Relaxed point defects in TaTeCl9 (C2/c)

Each is one defect in a periodic cell, named by the atoms that it adds and removes. Nearby atoms may have rearranged, and its site needn't be the most stable one. Unless it was free, the lattice is the bulk crystal's, which may come from another functional.

Co in place of one Te atom (Cl72CoTa8Te7, charge -1, atomic moments summing to 3.7 μB), loosely relaxed in r2SCAN+rVV10:
88
Lattice="-10.7667 -3.1126 -0.129 0 -12.4505 0 -5.576 0 18.2998" pbc="T T T"
Cl -3.005 -9.994 0.442
Cl -3.116 -3.745 0.387
Cl -9.225 -8.645 0.862
Cl -9.262 -14.909 1.038
Cl -4.635 -6.682 1.025
Cl -4.554 -12.923 1.111
Cl -10.758 -5.583 1.619
Cl -10.774 -11.911 1.797
Ta -3.905 -4.873 2.214
Cl -5.909 -3.765 2.247
Ta -3.776 -11.116 2.281
Cl -5.799 -9.991 2.273
Cl -1.759 -5.921 2.55
Co -9.529 -13.455 2.626
Cl -1.679 -12.079 2.7
Te -9.915 -7.433 2.751
Cl -7.825 -6.478 3.054
Cl -7.63 -12.646 3.179
Cl -3.027 -3.13 3.715
Cl -3.011 -9.302 3.779
Cl -4.586 -6.117 4.246
Cl -4.511 -12.322 4.347
Cl -9.196 -2.916 4.502
Cl -9.028 -9.278 4.778
Cl -10.579 -12.544 5.123
Cl -10.558 -6.287 5.301
Cl -5.744 -3.307 5.943
Cl -5.706 -9.523 5.985
Te -3.613 -10.514 6.236
Te -3.68 -4.311 6.233
Cl -11.906 -15.31 6.435
Cl -11.853 -9.063 6.492
Ta -9.722 -14.215 6.572
Cl -7.697 -13.137 6.67
Ta -9.684 -8.045 6.786
Cl -7.678 -6.93 6.775
Cl -2.79 -8.698 7.488
Cl -2.823 -2.514 7.454
Cl -8.949 -3.628 7.714
Cl -8.963 -9.848 7.991
Cl -4.367 -11.781 8.094
Cl -4.418 -5.558 8.09
Cl -10.485 -13.155 8.485
Cl -10.461 -6.905 8.621
Cl -5.906 -2.478 9.492
Cl -5.898 -8.67 9.554
Cl -11.955 -10.016 10.15
Cl -11.937 -3.793 10.06
Cl -7.417 -12.002 10.171
Cl -7.432 -5.776 10.303
Cl -13.524 -13.092 10.636
Cl -13.54 -6.841 10.683
Cl -8.697 -2.467 11.345
Ta -6.683 -1.376 11.318
Ta -6.646 -7.61 11.424
Cl -8.652 -8.724 11.489
Cl -4.504 -6.511 11.725
Cl -4.529 -0.326 11.668
Te -12.725 -11.315 11.929
Te -12.696 -5.031 11.895
Cl -10.666 -12.334 12.243
Cl -10.634 -6.038 12.232
Cl -5.696 -9.356 12.832
Cl -5.814 -3.119 12.808
Cl -7.357 -12.588 13.379
Cl -7.292 -6.427 13.519
Cl -11.832 -9.479 13.858
Cl -11.841 -3.181 13.86
Cl -13.401 -6.161 14.452
Cl -13.409 -12.415 14.564
Cl -8.52 -2.933 15.086
Cl -8.35 -9.334 15.191
Te -6.454 -1.917 15.378
Te -6.333 -8.23 15.514
Cl -14.671 -3.355 15.552
Cl -14.607 -9.579 15.667
Cl -10.471 -11.789 15.896
Cl -10.519 -5.497 15.887
Ta -12.531 -4.391 15.937
Ta -12.468 -10.663 15.99
Cl -5.615 -3.677 16.664
Cl -5.473 -9.886 16.905
Cl -11.656 -8.811 17.047
Cl -11.792 -2.57 17.082
Cl -7.172 -6.874 17.208
Cl -7.189 -0.601 17.159
Cl -13.299 -5.497 17.763
Cl -13.189 -11.694 17.87

Co in place of one Te atom (Cl72CoTa8Te7, charge +1, atomic moments summing to 3.6 μB), loosely relaxed in r2SCAN+rVV10:
88
Lattice="-10.7667 -3.1126 -0.129 0 -12.4505 0 -5.576 0 18.2998" pbc="T T T"
Cl -3.055 -10.046 0.424
Cl -3.077 -3.857 0.375
Cl -4.618 -12.975 1.031
Cl -9.228 -8.68 0.974
Cl -9.594 -14.583 1.13
Cl -4.621 -6.755 1.13
Cl -10.728 -5.548 1.553
Cl -10.902 -11.898 1.868
Cl -5.929 -10.022 2.141
Ta -3.917 -11.162 2.213
Ta -3.875 -4.904 2.235
Cl -5.865 -3.777 2.25
Cl -1.718 -5.993 2.597
Cl -1.855 -12.121 2.798
Te -9.942 -7.374 2.78
Co -9.716 -13.348 2.866
Cl -7.849 -12.387 3.057
Cl -7.852 -6.43 3.102
Cl -3.215 -9.313 3.726
Cl -2.927 -3.15 3.653
Cl -4.779 -12.352 4.247
Cl -9.253 -2.753 4.16
Cl -4.548 -6.059 4.331
Cl -10.723 -12.606 4.847
Cl -9.098 -9.234 4.776
Cl -10.584 -6.241 5.38
Cl -5.623 -3.149 5.922
Cl -5.834 -9.564 5.982
Te -3.769 -10.567 6.167
Cl -7.806 -13.022 6.327
Te -3.607 -4.244 6.264
Cl -11.815 -2.895 6.279
Ta -9.746 -14.235 6.507
Cl -11.852 -9.035 6.599
Ta -9.687 -7.993 6.843
Cl -7.658 -6.921 6.768
Cl -2.828 -8.754 7.321
Cl -8.779 -3.614 7.396
Cl -2.762 -2.496 7.568
Cl -8.93 -9.812 8.003
Cl -4.433 -5.528 8.04
Cl -4.406 -11.798 8.071
Cl -10.444 -13.121 8.335
Cl -10.392 -6.857 8.69
Cl -5.873 -2.508 9.501
Cl -5.856 -8.7 9.599
Cl -7.391 -12.026 10.14
Cl -11.872 -3.821 10.099
Cl -11.892 -10.032 10.16
Cl -7.402 -5.784 10.486
Cl -13.452 -13.106 10.554
Cl -13.488 -6.872 10.717
Ta -6.64 -1.379 11.331
Cl -8.656 -2.483 11.351
Ta -6.546 -7.653 11.475
Cl -8.549 -8.75 11.624
Cl -4.489 -0.327 11.641
Cl -4.442 -6.532 11.761
Te -12.667 -11.367 11.906
Te -12.654 -5.064 11.939
Cl -10.612 -12.37 12.248
Cl -10.598 -6.078 12.284
Cl -5.77 -3.118 12.821
Cl -5.587 -9.358 12.94
Cl -7.313 -12.587 13.364
Cl -7.149 -6.456 13.685
Cl -11.85 -9.509 13.867
Cl -11.808 -3.217 13.906
Cl -13.381 -6.18 14.479
Cl -13.358 -12.473 14.58
Cl -8.485 -2.938 15.096
Cl -8.295 -9.358 15.242
Te -6.418 -1.929 15.389
Te -6.308 -8.202 15.538
Cl -14.676 -9.672 15.625
Cl -14.644 -3.372 15.626
Cl -10.423 -11.767 15.926
Cl -10.488 -5.537 15.933
Ta -12.439 -10.706 15.958
Ta -12.495 -4.429 15.968
Cl -5.574 -3.699 16.653
Cl -5.425 -9.801 17.05
Cl -11.772 -8.806 17.036
Cl -11.758 -2.606 17.123
Cl -7.153 -6.823 17.197
Cl -7.159 -0.63 17.194
Cl -13.267 -5.537 17.802
Cl -13.173 -11.724 17.855

Co in place of one Te atom (Cl72CoTa8Te7, charge -2, atomic moments summing to 2.8 μB), loosely relaxed in r2SCAN+rVV10:
88
Lattice="-10.7667 -3.1126 -0.129 0 -12.4505 0 -5.576 0 18.2998" pbc="T T T"
Cl -3.096 -3.704 0.393
Cl -2.979 -9.992 0.458
Cl -9.328 -15.045 0.703
Cl -9.199 -8.688 0.859
Cl -4.604 -6.666 1
Cl -4.605 -12.889 1.09
Cl -10.654 -5.597 1.619
Cl -10.764 -11.968 1.966
Ta -3.884 -4.864 2.2
Cl -5.892 -3.775 2.238
Ta -3.763 -11.126 2.28
Cl -5.749 -9.93 2.299
Co -9.348 -13.602 2.398
Cl -1.742 -5.908 2.523
Cl -1.729 -12.197 2.631
Te -9.881 -7.477 2.738
Cl -7.44 -12.737 2.991
Cl -7.768 -6.563 3.061
Cl -3.011 -3.121 3.712
Cl -2.918 -9.357 3.791
Cl -4.554 -6.121 4.23
Cl -9.515 -2.605 4.334
Cl -4.501 -12.29 4.38
Cl -9.04 -9.278 4.833
Cl -10.533 -6.265 5.27
Cl -10.751 -12.236 5.494
Cl -5.772 -3.288 5.904
Cl -5.731 -9.43 5.954
Te -3.651 -10.47 6.241
Te -3.705 -4.279 6.216
Cl -12.016 -15.178 6.486
Ta -9.8 -14.051 6.537
Cl -11.897 -8.99 6.492
Cl -7.722 -13.085 6.569
Ta -9.704 -8.005 6.793
Cl -7.693 -6.905 6.813
Cl -9 -3.623 7.433
Cl -2.848 -2.462 7.402
Cl -2.859 -8.68 7.58
Cl -9.029 -9.801 8.038
Cl -4.478 -11.76 8.063
Cl -4.44 -5.51 8.086
Cl -10.384 -13.267 8.645
Cl -10.496 -6.838 8.605
Cl -5.947 -2.483 9.478
Cl -5.925 -8.668 9.576
Cl -11.933 -3.795 10.071
Cl -7.436 -12.006 10.198
Cl -11.926 -10.042 10.209
Cl -7.438 -5.779 10.326
Cl -13.553 -6.845 10.623
Cl -13.53 -13.108 10.678
Ta -6.683 -1.386 11.327
Cl -8.69 -2.486 11.4
Cl -8.649 -8.732 11.534
Ta -6.646 -7.606 11.464
Cl -4.528 -0.331 11.636
Cl -4.492 -6.518 11.718
Te -12.708 -5.06 11.885
Te -12.73 -11.337 11.988
Cl -10.654 -6.092 12.201
Cl -10.68 -12.377 12.308
Cl -5.676 -9.359 12.846
Cl -5.779 -3.121 12.8
Cl -7.327 -12.591 13.399
Cl -7.262 -6.436 13.543
Cl -11.81 -3.226 13.819
Cl -11.81 -9.505 13.884
Cl -13.369 -6.227 14.439
Cl -13.401 -12.443 14.609
Cl -8.51 -2.95 15.09
Cl -8.312 -9.377 15.231
Te -6.442 -1.931 15.392
Cl -14.648 -3.396 15.47
Te -6.289 -8.284 15.584
Cl -14.595 -9.593 15.686
Cl -10.461 -11.803 15.942
Cl -10.494 -5.516 15.867
Ta -12.521 -4.427 15.908
Ta -12.457 -10.678 16.037
Cl -5.619 -3.702 16.687
Cl -5.443 -9.91 17.004
Cl -11.79 -2.602 17.048
Cl -11.649 -8.812 17.073
Cl -7.181 -0.619 17.169
Cl -7.151 -6.907 17.252
Cl -13.288 -5.527 17.734
Cl -13.182 -11.695 17.911

Co in place of one Te atom (Cl72CoTa8Te7, atomic moments summing to 4.5 μB), loosely relaxed in r2SCAN+rVV10:
88
Lattice="-10.7667 -3.1126 -0.129 0 -12.4505 0 -5.576 0 18.2998" pbc="T T T"
Cl -3.056 -10.074 0.384
Cl -3.077 -3.913 0.376
Cl -9.052 -2.707 0.894
Cl -4.642 -12.988 1.045
Cl -9.22 -8.769 1.006
Cl -4.621 -6.813 1.129
Cl -10.762 -5.648 1.465
Cl -10.612 -12.362 2.123
Ta -3.817 -11.199 2.216
Ta -3.843 -4.981 2.241
Cl -5.863 -10.094 2.255
Cl -5.843 -3.856 2.254
Co -9.189 -13.842 2.515
Cl -1.783 -12.266 2.59
Cl -1.71 -6.059 2.584
Te -9.954 -7.415 2.77
Cl -7.364 -12.942 2.948
Cl -7.881 -6.414 3.044
Cl -3.009 -9.379 3.665
Cl -2.936 -3.196 3.658
Cl -4.536 -12.349 4.339
Cl -4.53 -6.123 4.335
Cl -9.547 -2.636 4.319
Cl -9.074 -9.176 4.774
Cl -10.588 -6.179 5.321
Cl -10.833 -12.196 5.509
Cl -5.829 -9.465 5.863
Cl -5.723 -3.206 5.898
Te -3.755 -10.433 6.221
Te -3.67 -4.223 6.252
Cl -7.782 -12.98 6.436
Cl -11.956 -15.092 6.552
Cl -11.866 -8.947 6.553
Ta -9.868 -13.898 6.729
Cl -7.683 -6.819 6.747
Ta -9.701 -7.902 6.818
Cl -8.964 -3.466 7.419
Cl -2.988 -8.62 7.503
Cl -2.821 -2.406 7.451
Cl -4.525 -11.717 8.034
Cl -8.951 -9.716 7.989
Cl -4.441 -5.441 8.1
Cl -10.436 -6.765 8.649
Cl -10.311 -13.064 8.766
Cl -5.889 -2.401 9.49
Cl -5.893 -8.629 9.551
Cl -11.918 -3.765 10.074
Cl -7.376 -11.928 10.218
Cl -11.916 -9.99 10.167
Cl -7.398 -5.717 10.31
Cl -13.528 -6.82 10.637
Cl -13.498 -13.058 10.659
Ta -6.641 -1.323 11.349
Ta -6.629 -7.563 11.422
Cl -8.652 -2.427 11.368
Cl -8.641 -8.664 11.471
Cl -4.477 -6.497 11.724
Cl -4.489 -0.279 11.688
Te -12.68 -5.041 11.888
Te -12.696 -11.286 11.954
Cl -10.624 -6.06 12.211
Cl -10.633 -12.292 12.294
Cl -5.714 -9.322 12.844
Cl -5.763 -3.086 12.802
Cl -7.315 -12.57 13.416
Cl -7.265 -6.383 13.524
Cl -11.822 -9.47 13.934
Cl -11.804 -3.234 13.884
Cl -13.381 -6.208 14.43
Cl -13.394 -12.436 14.528
Cl -8.436 -9.265 15.14
Cl -8.499 -2.958 15.066
Te -6.435 -1.954 15.387
Te -6.396 -8.216 15.484
Cl -14.623 -3.416 15.611
Cl -14.633 -9.632 15.678
Cl -10.486 -11.815 15.94
Cl -10.474 -5.601 15.867
Ta -12.476 -4.483 15.924
Ta -12.483 -10.693 15.995
Cl -5.596 -3.758 16.606
Cl -5.58 -9.93 16.859
Cl -11.721 -8.877 17.14
Cl -11.716 -2.681 17.1
Cl -7.205 -6.888 17.221
Cl -7.186 -0.698 17.214
Cl -13.241 -5.62 17.744
Cl -13.249 -11.792 17.84
